Orthorhombic HfTiPd from first principles

This crystal was built from ScTiNi (Pnma; itself a constructed crystal) by replacing Sc by Hf, then replacing Ni by Pd.

r2SCAN: meta-GGA DFT (our DFT code), gave the structure
HSE06: hybrid DFT (our DFT code), at the r2SCAN geometry
PBEsol: plane-wave DFT (our DFT code), relaxed for itself
SevenNet-0: machine-learned potential, relaxed for itself

Computing times, on virtual CPUs of a shared AMD EPYC server
Method | k-points | One run
r2SCAN (our DFT code) | 5×7×4 | 86 s on 1 CPU
r2SCAN (GPAW) | 5×7×4 | not given
PBEsol (our DFT code) | 5×7×4 | 58 s on 1 CPU
TASK (VASP) | 5×7×4 | not given
r2SCAN+rVV10 (our DFT code) | 5×7×4 | 49 s on 1 CPU
HSE06 (our DFT code) | 5×7×4 | 79 s on 8 CPUs
SevenNet-0 | n/a | under 1 s on 1 CPU
One run is the wall time to compute the 12-atom cell from scratch, at fixed geometry with those k-points, plus any analysis of its bands, orbitals and charges, which differs between methods.

HSE06 tends to make a metal's bands too wide and its moments too large, so a GGA is often nearer to measurement. The density of states is a broadened average over interpolated bands, and can be 20% or more from the value at the Fermi level itself.

Method | Formation energy (eV/atom) | Volume per atom (Å³) | Bulk modulus (GPa) | Density of states within 0.4 eV of E_F (states/eV per atom)
r2SCAN | −0.406 | 18.30 | n/a | 1.04
HSE06 | n/a | n/a | n/a | 0.68
PBEsol | −0.395 | 17.87 | n/a | 1.18
SevenNet-0 | −0.495 | 18.56 | 137 | n/a

It has no band gap in r2SCAN, and the states at the Fermi level are mainly Ti d and Hf d. It has none in HSE06 either.

At 0 K, SevenNet-0 finds no imaginary vibration in a supercell of 48 atoms.

The crystal is orthorhombic (Pnma). Its primitive cell in POSCAR format:
HfTiPd
1.0
6.4061 0 0
0 4.4196 0
0 0 7.7552
Hf Ti Pd
4 4 4
Direct
0.511 0.25 0.6831
0.489 0.75 0.3169
0.989 0.75 0.1831
0.011 0.25 0.8169
0.6602 0.25 0.079
0.3398 0.75 0.921
0.8398 0.75 0.579
0.1602 0.25 0.421
0.7685 0.25 0.4043
0.2315 0.75 0.5957
0.7315 0.75 0.9043
0.2685 0.25 0.0957